Relaxed structures from a DFT study of S at the Σ9 (221)[1-10] symmetric tilt grain boundary in fcc Ag

They can include metastable forms and reference structures, such as a clean host or a free molecule. Learned potentials proposed many of the starting structures, and made any amorphous part.

A slab (120 Ag and 1 S atoms), relaxed in r2SCAN with the first 18 atoms held:
121
Lattice="8.7081 0 0 0 8.7081 0 0 0 39.79" pbc="T T F"
Ag 0.001 1.473 18.087
Ag 2.904 1.473 18.087
Ag 5.806 1.473 18.087
Ag 1.465 7.703 18.662
Ag 4.367 7.703 18.662
Ag 7.27 7.703 18.662
Ag 0.01 5.354 19.275
Ag 2.913 5.354 19.275
Ag 5.815 5.354 19.275
Ag 1.436 1 20.511
Ag 4.339 1 20.511
Ag 7.242 1 20.511
Ag 2.884 3.349 21.125
Ag 5.787 3.349 21.125
Ag 8.69 3.349 21.125
Ag 1.445 5.827 21.699
Ag 4.348 5.827 21.699
Ag 7.251 5.827 21.699
S 8.692 1.242 6.114
Ag 4.336 7.739 6.54
Ag 1.471 7.833 6.48
Ag 7.202 7.835 6.483
Ag 2.85 5.391 7.093
Ag 5.824 5.391 7.095
Ag 8.691 5.405 7.109
Ag 1.452 2.923 7.62
Ag 7.221 2.922 7.616
Ag 4.338 2.986 7.74
Ag 2.915 0.577 8.461
Ag 5.757 0.577 8.462
Ag 8.691 0.533 8.586
Ag 1.443 6.812 9.16
Ag 4.338 6.804 9.169
Ag 7.232 6.813 9.16
Ag 2.86 4.338 9.764
Ag 5.816 4.337 9.768
Ag 8.692 4.332 9.774
Ag 1.447 1.965 10.521
Ag 4.337 1.954 10.516
Ag 7.229 1.965 10.52
Ag 2.882 8.242 11.204
Ag 5.797 8.242 11.202
Ag 8.694 8.244 11.209
Ag 1.435 5.801 11.845
Ag 4.34 5.788 11.815
Ag 7.247 5.798 11.845
Ag 2.896 3.392 12.547
Ag 5.79 3.392 12.546
Ag 8.698 3.388 12.552
Ag 4.345 0.976 13.247
Ag 1.445 0.979 13.261
Ag 7.246 0.98 13.264
Ag 2.9 7.252 13.905
Ag 5.796 7.255 13.906
Ag 8.701 7.262 13.911
Ag 1.45 4.822 14.578
Ag 4.351 4.832 14.573
Ag 7.252 4.822 14.579
Ag 2.905 2.42 15.31
Ag 5.8 2.42 15.309
Ag 8.706 2.419 15.314
Ag 1.451 0.008 15.983
Ag 4.353 0.012 15.977
Ag 7.255 0.007 15.983
Ag 0.004 6.262 16.593
Ag 2.904 6.268 16.596
Ag 5.811 6.266 16.597
Ag 1.456 3.834 17.355
Ag 4.357 3.838 17.352
Ag 7.26 3.834 17.356
Ag 2.89 8.187 22.433
Ag 5.792 8.187 22.431
Ag 8.695 8.187 22.43
Ag 1.434 1.909 23.189
Ag 4.337 1.91 23.189
Ag 7.24 1.91 23.189
Ag 2.888 4.366 23.803
Ag 5.79 4.366 23.804
Ag 8.693 4.366 23.804
Ag 1.435 6.771 24.478
Ag 4.338 6.772 24.478
Ag 7.24 6.771 24.479
Ag 2.885 0.466 25.209
Ag 5.788 0.466 25.209
Ag 8.691 0.465 25.209
Ag 1.434 2.91 25.865
Ag 4.336 2.909 25.866
Ag 7.239 2.909 25.866
Ag 2.883 5.331 26.538
Ag 5.785 5.332 26.538
Ag 8.689 5.331 26.538
Ag 1.43 7.734 27.244
Ag 4.333 7.734 27.243
Ag 7.235 7.733 27.244
Ag 2.879 1.459 27.921
Ag 5.781 1.46 27.922
Ag 8.684 1.459 27.921
Ag 1.425 3.895 28.589
Ag 4.328 3.894 28.588
Ag 7.231 3.895 28.588
Ag 2.876 6.289 29.292
Ag 5.778 6.29 29.292
Ag 8.681 6.29 29.291
Ag 1.423 0.009 29.959
Ag 4.326 0.009 29.959
Ag 7.229 0.009 29.959
Ag 2.875 2.461 30.604
Ag 5.777 2.461 30.604
Ag 8.68 2.461 30.605
Ag 1.423 4.915 31.385
Ag 4.326 4.915 31.385
Ag 7.229 4.916 31.386
Ag 2.874 7.295 32.026
Ag 5.777 7.295 32.027
Ag 8.679 7.294 32.028
Ag 1.422 0.972 32.661
Ag 4.325 0.972 32.661
Ag 7.228 0.972 32.661
Ag 2.874 3.352 33.258
Ag 5.777 3.352 33.258
Ag 8.679 3.353 33.258

A slab (120 Ag and 1 S atoms), relaxed in r2SCAN with the first 18 atoms held:
121
Lattice="8.7081 0 0 0 8.7081 0 0 0 39.79" pbc="T T F"
Ag 0.001 1.473 18.087
Ag 2.904 1.473 18.087
Ag 5.806 1.473 18.087
Ag 1.465 7.703 18.662
Ag 4.367 7.703 18.662
Ag 7.27 7.703 18.662
Ag 0.01 5.354 19.275
Ag 2.913 5.354 19.275
Ag 5.815 5.354 19.275
Ag 1.436 1 20.511
Ag 4.339 1 20.511
Ag 7.242 1 20.511
Ag 2.884 3.349 21.125
Ag 5.787 3.349 21.125
Ag 8.69 3.349 21.125
Ag 1.445 5.827 21.699
Ag 4.348 5.827 21.699
Ag 7.251 5.827 21.699
Ag 1.44 7.707 6.521
Ag 4.342 7.708 6.521
Ag 7.245 7.707 6.522
Ag 2.892 5.327 7.119
Ag 5.793 5.327 7.118
Ag 8.697 5.328 7.119
Ag 1.44 2.942 7.754
Ag 4.343 2.941 7.752
Ag 7.245 2.941 7.753
Ag 2.891 0.562 8.395
Ag 5.794 0.562 8.396
Ag 8.697 0.562 8.395
Ag 1.441 6.816 9.176
Ag 4.343 6.816 9.177
Ag 7.246 6.816 9.178
Ag 2.892 4.363 9.823
Ag 5.794 4.363 9.823
Ag 8.697 4.363 9.823
Ag 1.441 1.936 10.491
Ag 4.344 1.936 10.49
Ag 7.247 1.936 10.49
Ag 2.893 8.249 11.193
Ag 5.796 8.25 11.194
Ag 8.699 8.249 11.193
Ag 1.445 5.814 11.861
Ag 4.348 5.814 11.861
Ag 7.25 5.814 11.862
Ag 2.898 3.38 12.539
Ag 5.801 3.38 12.539
Ag 8.704 3.38 12.539
Ag 1.448 0.978 13.245
Ag 4.351 0.977 13.245
Ag 7.254 0.977 13.245
Ag 2.901 7.263 13.918
Ag 5.804 7.264 13.919
Ag 8.707 7.264 13.917
Ag 1.452 4.821 14.575
Ag 4.354 4.82 14.574
Ag 7.257 4.82 14.575
Ag 0.001 2.418 15.305
Ag 2.903 2.418 15.304
Ag 5.806 2.417 15.305
Ag 1.451 0.013 15.98
Ag 4.354 0.013 15.982
Ag 7.257 0.013 15.981
Ag 0.004 6.264 16.595
Ag 2.906 6.264 16.596
Ag 5.808 6.262 16.597
Ag 1.456 3.834 17.353
Ag 4.358 3.833 17.354
Ag 7.261 3.833 17.353
Ag 2.889 8.189 22.434
Ag 5.793 8.188 22.43
Ag 8.697 8.189 22.435
Ag 1.435 1.911 23.192
Ag 4.337 1.91 23.191
Ag 7.24 1.91 23.19
Ag 2.887 4.368 23.805
Ag 5.79 4.366 23.805
Ag 8.692 4.369 23.805
Ag 1.435 6.774 24.488
Ag 4.337 6.777 24.48
Ag 7.242 6.775 24.481
Ag 2.881 0.469 25.214
Ag 5.787 0.47 25.215
Ag 8.691 0.47 25.216
Ag 1.432 2.911 25.872
Ag 4.333 2.908 25.87
Ag 7.237 2.908 25.871
Ag 2.884 5.334 26.541
Ag 5.784 5.336 26.53
Ag 8.685 5.333 26.539
Ag 4.327 7.743 27.25
Ag 7.233 7.744 27.246
Ag 1.427 7.751 27.265
Ag 2.874 1.462 27.94
Ag 5.78 1.459 27.936
Ag 8.685 1.464 27.939
Ag 1.424 3.893 28.594
Ag 4.331 3.891 28.588
Ag 7.225 3.891 28.591
Ag 2.873 6.299 29.277
Ag 5.778 6.297 29.282
Ag 8.681 6.298 29.277
Ag 1.422 0.032 30.022
Ag 4.317 0.015 29.972
Ag 7.237 0.014 29.972
Ag 5.776 2.464 30.623
Ag 2.868 2.471 30.652
Ag 8.687 2.471 30.652
Ag 1.423 4.903 31.366
Ag 4.324 4.913 31.358
Ag 7.229 4.914 31.359
Ag 2.886 7.263 32.02
Ag 5.776 7.297 32.026
Ag 8.665 7.263 32.021
Ag 1.422 0.875 32.736
Ag 4.334 0.985 32.657
Ag 7.218 0.987 32.655
Ag 5.777 3.404 33.248
Ag 2.976 3.487 33.331
Ag 8.577 3.489 33.331
S 1.421 2.282 34.742

A slab (119 Ag and 1 S atoms), relaxed in r2SCAN with the first 18 atoms held:
120
Lattice="8.7081 0 0 0 8.7081 0 0 0 39.79" pbc="T T F"
Ag 0.001 1.473 18.087
Ag 2.904 1.473 18.087
Ag 5.806 1.473 18.087
Ag 1.465 7.703 18.662
Ag 4.367 7.703 18.662
Ag 7.27 7.703 18.662
Ag 0.01 5.354 19.275
Ag 2.913 5.354 19.275
Ag 5.815 5.354 19.275
Ag 1.436 1 20.511
Ag 4.339 1 20.511
Ag 7.242 1 20.511
Ag 2.884 3.349 21.125
Ag 5.787 3.349 21.125
Ag 8.69 3.349 21.125
Ag 1.445 5.827 21.699
Ag 4.348 5.827 21.699
Ag 7.251 5.827 21.699
Ag 1.44 7.707 6.527
Ag 4.343 7.709 6.528
Ag 7.246 7.708 6.527
Ag 2.892 5.328 7.124
Ag 5.795 5.328 7.125
Ag 8.697 5.329 7.126
Ag 1.441 2.942 7.759
Ag 4.344 2.941 7.756
Ag 7.246 2.942 7.758
Ag 2.892 0.562 8.401
Ag 5.796 0.562 8.401
Ag 8.698 0.562 8.4
Ag 1.442 6.816 9.181
Ag 4.344 6.816 9.182
Ag 7.247 6.816 9.181
Ag 2.893 4.364 9.827
Ag 5.795 4.364 9.828
Ag 8.698 4.364 9.827
Ag 1.442 1.936 10.494
Ag 4.345 1.937 10.494
Ag 7.248 1.937 10.494
Ag 8.7 8.249 11.197
Ag 2.894 8.25 11.197
Ag 5.797 8.251 11.197
Ag 1.445 5.815 11.864
Ag 4.348 5.814 11.866
Ag 7.25 5.815 11.864
Ag 2.899 3.381 12.543
Ag 5.802 3.38 12.543
Ag 8.704 3.381 12.542
Ag 1.448 0.978 13.248
Ag 4.352 0.978 13.248
Ag 7.255 0.978 13.248
Ag 2.901 7.265 13.92
Ag 5.805 7.265 13.92
Ag 8.707 7.264 13.921
Ag 1.452 4.821 14.576
Ag 4.354 4.82 14.578
Ag 7.258 4.821 14.577
Ag 0.002 2.418 15.307
Ag 2.904 2.418 15.306
Ag 5.807 2.418 15.306
Ag 1.451 0.013 15.983
Ag 4.354 0.013 15.983
Ag 7.257 0.013 15.982
Ag 0.003 6.264 16.598
Ag 2.906 6.264 16.598
Ag 5.809 6.263 16.597
Ag 1.456 3.833 17.355
Ag 4.358 3.833 17.354
Ag 7.261 3.833 17.355
Ag 2.888 8.188 22.433
Ag 5.793 8.188 22.432
Ag 8.696 8.189 22.436
Ag 1.437 1.906 23.191
Ag 4.336 1.907 23.189
Ag 7.238 1.906 23.19
Ag 2.886 4.368 23.802
Ag 5.788 4.367 23.801
Ag 8.692 4.364 23.803
Ag 1.433 6.774 24.481
Ag 4.334 6.774 24.479
Ag 7.238 6.772 24.479
Ag 2.883 0.462 25.221
Ag 5.78 0.461 25.217
Ag 8.686 0.468 25.221
Ag 1.427 2.908 25.866
Ag 4.329 2.907 25.859
Ag 7.229 2.909 25.862
Ag 2.873 5.331 26.537
Ag 5.777 5.332 26.529
Ag 8.683 5.332 26.534
Ag 1.422 7.732 27.26
Ag 4.324 7.716 27.262
Ag 7.226 7.729 27.253
Ag 2.869 1.459 27.924
Ag 5.771 1.457 27.915
Ag 8.673 1.465 27.937
Ag 1.419 3.897 28.592
Ag 4.319 3.891 28.573
Ag 7.221 3.898 28.584
Ag 2.862 6.276 29.317
Ag 5.778 6.262 29.31
Ag 8.676 6.284 29.299
Ag 1.419 0.028 29.969
Ag 7.215 0.016 29.957
Ag 4.319 8.706 29.951
Ag 2.873 2.475 30.609
Ag 5.753 2.464 30.592
Ag 8.672 2.484 30.602
Ag 1.418 4.897 31.414
Ag 4.321 4.925 31.405
Ag 7.232 4.906 31.4
Ag 2.84 7.312 32.036
Ag 5.776 7.301 32.022
Ag 8.677 7.312 32.004
Ag 4.303 0.973 32.634
Ag 7.188 0.939 32.66
Ag 1.413 1.013 32.675
S 8.485 3.135 33.202
Ag 2.945 3.367 33.283
Ag 5.779 3.355 33.288
